Relaxed structures from a DFT study of a recoiling Si atom in Si3N4; β-Si3N4 structure, bonded to 4 N, 182-atom cell at 0 K, 49° from pointing at a bonded neighbour, on a line that passes 0.8 Å from the Si atom 4.1 Å ahead

They can include metastable forms, forms that only their symmetry keeps from distorting, and reference structures, such as a clean host or a free molecule. Many lattices were held, and may come from another functional. Learned potentials proposed many of the starting structures, and made any amorphous part.

A supercell after a recoil (104 N and 78 Si atoms), relaxed in r2SCAN:
182
Lattice="11.4032 6.5836 0 11.4032 -6.5836 2.9051 7.6021 0 -11.6204" pbc="T T T"
Si 10.175 0.91 -11.011
Si 13.056 1.407 -11.014
N 11.434 2.067 -11.007
N 11.448 -2.339 -9.563
N 19.092 -2.315 -9.587
N 14.185 -2.221 -9.611
Si 12.773 -1.242 -9.573
N 13.898 1.847 -9.566
N 21.503 1.846 -9.568
Si 15.499 2.537 -9.555
Si 23.083 2.532 -9.558
N 15.3 4.273 -9.598
Si 9.862 -1.691 -9.536
Si 17.486 -1.626 -9.546
Si 20.49 -1.27 -9.543
N 10.088 0.034 -9.539
N 17.636 0.067 -9.538
N 18.086 4.212 -9.539
Si 16.713 5.235 -9.515
N 16.586 -2.373 -8.306
Si 18.272 -5.868 -8.097
N 19.906 -4.903 -8.113
N 15.158 -4.403 -8.063
Si 16.768 -4.007 -8.063
Si 22.686 -2.782 -8.088
Si 14.874 -2.662 -8.118
N 24.284 -2.122 -8.121
N 28.428 -0.441 -8.11
N 12.836 -0.322 -8.104
N 20.565 -0.331 -8.121
Si 10.131 0.999 -8.08
Si 25.285 1.034 -8.087
Si 13.076 1.399 -8.095
Si 20.669 1.383 -8.103
N 8.687 1.955 -8.078
N 19.091 2.037 -8.137
N 23.874 2.037 -8.102
N 11.481 2.068 -8.109
N 16.3 2.07 -8.121
Si 18.875 3.718 -8.077
N 20.435 4.479 -8.09
N 16.744 6.254 -8.124
Si 17.688 0.979 -8.018
N 17.743 -4.781 -6.762
N 19.241 -2.385 -6.819
Si 25.101 -1.658 -6.658
Si 20.453 -1.291 -6.665
N 17.663 0.102 -6.654
N 25.27 0.059 -6.666
N 15.304 4.257 -6.659
Si 13.716 4.918 -6.651
Si 19.375 -3.936 -6.553
N 11.456 -2.33 -6.649
N 14.223 -2.227 -6.618
N 21.953 -2.247 -6.645
Si 9.866 -1.663 -6.635
Si 12.808 -1.257 -6.625
N 10.085 0.059 -6.634
N 13.915 1.832 -6.646
N 21.49 1.845 -6.646
Si 15.521 2.524 -6.644
Si 23.065 2.538 -6.646
N 18.068 4.256 -6.642
Si 16.686 5.291 -6.648
Si 17.689 0.951 -5.26
Si 16.816 -5.162 -5.176
N 15.227 -4.558 -5.248
Si 15.116 -2.795 -5.18
Si 22.698 -2.788 -5.202
N 9.033 -2.104 -5.191
N 24.299 -2.125 -5.198
N 5.291 -0.35 -5.193
N 12.843 -0.327 -5.171
N 20.521 -0.348 -5.198
Si 10.109 1.012 -5.183
Si 25.267 1 -5.207
Si 13.079 1.385 -5.189
Si 20.653 1.373 -5.19
N 8.707 2.03 -5.184
N 23.874 2.021 -5.204
N 11.485 2.058 -5.199
N 16.309 2.06 -5.181
Si 18.862 3.737 -5.182
Si 11.279 3.77 -5.215
N 12.868 4.466 -5.204
N 16.691 -2.396 -5.086
N 19.081 2.048 -5.149
N 21.883 -2.308 -3.753
Si 17.479 -1.701 -3.831
Si 20.463 -1.299 -3.761
N 17.672 0.042 -3.752
N 25.27 0.06 -3.752
N 10.475 4.259 -3.753
Si 13.702 4.914 -3.757
N 17.734 -4.814 -3.748
Si 11.681 -4.053 -3.748
Si 19.292 -4.055 -3.723
N 19.109 -2.354 -3.731
N 11.465 -2.34 -3.743
N 14.224 -2.34 -3.734
Si 9.877 -1.666 -3.748
Si 5.264 -1.303 -3.746
Si 12.853 -1.309 -3.738
N 10.062 0.058 -3.736
N 6.319 1.828 -3.745
N 13.915 1.828 -3.737
N 21.505 1.83 -3.731
Si 7.901 2.54 -3.739
Si 15.507 2.526 -3.747
N 15.285 4.248 -3.729
N 18.064 4.269 -3.732
Si 13.912 -5.567 -2.308
Si 16.883 -5.211 -2.294
N 12.494 -4.567 -2.296
N 15.294 -4.531 -2.306
Si 7.468 -2.821 -2.289
Si 15.107 -2.799 -2.315
N 9.054 -2.12 -2.292
N 16.679 -2.096 -2.269
N 12.898 -0.361 -2.282
N 5.285 -0.345 -2.295
N 20.513 -0.347 -2.288
Si 10.102 1.001 -2.288
Si 17.706 0.986 -2.319
Si 5.486 1.374 -2.3
Si 13.089 1.355 -2.295
Si 20.67 1.378 -2.287
N 8.705 2.036 -2.284
N 11.495 2.022 -2.308
N 16.31 2.026 -2.288
N 19.082 2.05 -2.255
Si 11.293 3.724 -2.324
N 12.859 4.461 -2.305
N 13.878 -6.524 -0.853
Si 11.696 -4.055 -0.859
Si 9.898 -1.662 -0.853
Si 20.485 -1.3 -0.853
N 2.494 0.026 -0.863
N 10.49 4.194 -0.869
Si 13.698 4.881 -0.856
N 6.663 -2.298 -0.835
N 11.492 -2.346 -0.839
N 14.275 -2.342 -0.838
N 19.098 -2.325 -0.805
Si 17.499 -1.643 -0.844
Si 5.251 -1.293 -0.847
Si 12.885 -1.314 -0.842
N 10.07 0.059 -0.836
N 17.71 0.081 -0.82
N 6.303 1.844 -0.84
N 13.913 1.827 -0.839
N 21.511 1.826 -0.803
Si 7.899 2.528 -0.835
Si 15.506 2.512 -0.844
N 15.288 4.23 -0.831
Si 13.941 -5.595 0.593
N 12.51 -4.585 0.607
N 15.297 -4.537 0.616
Si 7.475 -2.765 0.616
Si 15.088 -2.819 0.608
N 9.075 -2.106 0.596
N 16.661 -2.088 0.629
N 12.922 -0.362 0.609
N 5.21 -0.308 0.588
N 20.556 -0.348 0.636
Si 10.088 0.993 0.629
Si 17.714 1.027 0.622
Si 13.083 1.359 0.61
Si 20.646 1.367 0.618
N 8.703 2.039 0.611
N 11.487 2.013 0.602
N 16.309 2.032 0.622
Si 11.269 3.709 0.614
N 12.817 4.505 0.606
N 19.098 2.088 0.68
Si 11.785 -3.962 2.005
Si 20.522 -1.367 2.032
N 14.232 -2.378 2.07
N 19.109 -2.322 2.083
Si 17.513 -1.643 2.064
N 17.73 0.083 2.084
N 10.15 -4.768 2.186

A supercell after a recoil (104 N and 78 Si atoms), relaxed in r2SCAN:
182
Lattice="11.4032 6.5836 0 11.4032 -6.5836 2.9051 7.6021 0 -11.6204" pbc="T T T"
Si 10.115 0.918 -11.009
Si 13.037 1.424 -11.016
N 11.418 2.067 -11.011
N 11.464 -2.336 -9.559
N 19.113 -2.348 -9.561
N 14.218 -2.174 -9.607
Si 17.53 -1.661 -9.565
Si 12.769 -1.215 -9.577
N 21.495 1.845 -9.554
N 13.901 1.859 -9.567
Si 23.073 2.538 -9.552
Si 15.488 2.558 -9.561
N 15.311 4.292 -9.589
Si 9.875 -1.666 -9.537
Si 20.499 -1.283 -9.531
N 10.118 0.032 -9.537
N 17.624 0.045 -9.52
N 18.092 4.179 -9.527
Si 16.745 5.25 -9.534
N 19.892 -5.061 -8.3
N 15.108 -4.334 -8.132
Si 22.669 -2.793 -8.074
Si 14.822 -2.64 -8.105
N 16.646 -2.294 -8.098
N 24.272 -2.101 -8.103
N 28.535 -0.442 -8.101
N 12.867 -0.315 -8.101
N 20.556 -0.342 -8.108
Si 17.669 1.027 -8.076
Si 25.274 1.046 -8.098
Si 10.061 1.054 -8.079
Si 13.067 1.413 -8.098
Si 20.681 1.361 -8.088
N 19.081 2.015 -8.076
N 23.86 2.035 -8.097
N 11.497 2.066 -8.109
N 16.289 2.071 -8.109
Si 18.888 3.725 -8.069
N 20.45 4.463 -8.086
N 16.754 6.241 -8.116
Si 18.343 -5.758 -7.968
Si 16.739 -4.073 -8.037
N 8.739 1.992 -8.038
N 17.566 -4.807 -6.771
N 19.065 -2.238 -6.735
N 25.322 0.096 -6.663
N 15.292 4.275 -6.659
Si 13.696 4.941 -6.663
N 11.464 -2.336 -6.643
N 21.894 -2.271 -6.648
N 14.217 -2.187 -6.601
Si 9.879 -1.647 -6.634
Si 17.589 -1.629 -6.572
Si 25.105 -1.634 -6.649
Si 20.421 -1.335 -6.643
Si 12.772 -1.221 -6.619
N 10.154 0.042 -6.625
N 17.516 0.102 -6.641
N 13.915 1.838 -6.639
N 21.492 1.842 -6.634
Si 23.067 2.539 -6.638
Si 15.491 2.556 -6.64
N 18.064 4.249 -6.638
Si 16.687 5.3 -6.649
Si 16.88 -5.188 -5.227
N 15.279 -4.49 -5.231
Si 15.068 -2.772 -5.18
Si 22.657 -2.814 -5.204
N 9.044 -2.115 -5.186
N 16.652 -2.1 -5.183
N 24.27 -2.096 -5.207
N 5.312 -0.33 -5.203
N 12.857 -0.31 -5.159
N 20.51 -0.341 -5.186
Si 10.082 1.028 -5.206
Si 17.667 1.023 -5.182
Si 25.312 1.043 -5.203
Si 13.063 1.409 -5.183
Si 20.664 1.363 -5.182
N 8.681 2.036 -5.184
N 19.069 2.041 -5.183
N 23.898 2.044 -5.2
N 11.475 2.073 -5.19
N 16.297 2.077 -5.18
Si 11.275 3.783 -5.213
Si 18.87 3.756 -5.185
N 12.869 4.481 -5.208
N 17.687 -4.717 -3.772
Si 19.331 -4.068 -3.827
Si 5.276 -1.279 -3.752
N 25.293 0.084 -3.76
N 6.302 1.859 -3.752
Si 7.899 2.541 -3.752
Si 13.702 4.927 -3.759
Si 11.682 -4.045 -3.747
N 11.478 -2.33 -3.738
N 14.259 -2.301 -3.727
N 19.093 -2.33 -3.711
N 21.89 -2.277 -3.742
Si 9.884 -1.652 -3.744
Si 17.514 -1.672 -3.731
Si 12.854 -1.285 -3.73
Si 20.464 -1.295 -3.746
N 10.058 0.067 -3.738
N 17.661 0.067 -3.734
N 13.915 1.839 -3.73
N 21.501 1.843 -3.727
Si 15.495 2.552 -3.729
N 10.481 4.271 -3.744
N 15.295 4.267 -3.735
N 18.067 4.268 -3.736
Si 13.909 -5.56 -2.304
Si 16.889 -5.18 -2.317
N 12.492 -4.556 -2.3
N 15.283 -4.519 -2.298
Si 7.471 -2.808 -2.288
Si 15.082 -2.805 -2.282
N 9.059 -2.116 -2.284
N 16.661 -2.094 -2.27
N 12.902 -0.356 -2.27
N 5.317 -0.333 -2.301
N 20.505 -0.337 -2.274
Si 10.089 1.005 -2.29
Si 17.707 1.014 -2.286
Si 5.487 1.392 -2.303
Si 13.085 1.363 -2.285
Si 20.674 1.382 -2.273
N 8.695 2.038 -2.28
N 11.493 2.017 -2.299
N 16.306 2.032 -2.282
N 19.084 2.061 -2.264
Si 11.301 3.724 -2.322
N 12.871 4.455 -2.307
N 13.884 -6.518 -0.859
Si 11.695 -4.057 -0.853
Si 5.248 -1.275 -0.85
N 2.597 0.007 -0.883
N 10.499 4.169 -0.868
Si 13.715 4.892 -0.858
N 6.667 -2.286 -0.836
N 11.489 -2.342 -0.83
N 14.273 -2.324 -0.823
N 19.1 -2.316 -0.794
Si 9.898 -1.67 -0.842
Si 17.507 -1.65 -0.824
Si 12.877 -1.307 -0.827
Si 20.49 -1.29 -0.832
N 10.055 0.053 -0.826
N 17.695 0.079 -0.819
N 13.914 1.821 -0.826
N 21.502 1.841 -0.795
N 6.297 1.873 -0.839
Si 7.9 2.546 -0.833
Si 15.503 2.516 -0.831
N 15.303 4.224 -0.832
Si 13.942 -5.596 0.601
N 12.51 -4.58 0.586
N 15.296 -4.528 0.608
Si 7.457 -2.775 0.61
Si 15.089 -2.817 0.624
N 9.075 -2.136 0.632
N 16.665 -2.084 0.637
N 12.906 -0.364 0.625
N 5.239 -0.298 0.584
Si 10.082 0.996 0.625
Si 17.706 1.025 0.628
Si 13.079 1.356 0.622
Si 20.65 1.38 0.646
N 8.7 2.036 0.62
N 11.483 2.005 0.628
N 16.304 2.032 0.632
Si 11.286 3.715 0.615
N 12.839 4.492 0.605
N 20.567 -0.337 0.652
N 19.082 2.086 0.659
Si 11.773 -4.033 2.028
N 14.248 -2.361 2.074
N 19.129 -2.299 2.105
Si 17.522 -1.644 2.081
Si 20.567 -1.343 2.064
N 17.727 0.088 2.088
N 10.081 -4.697 2.196
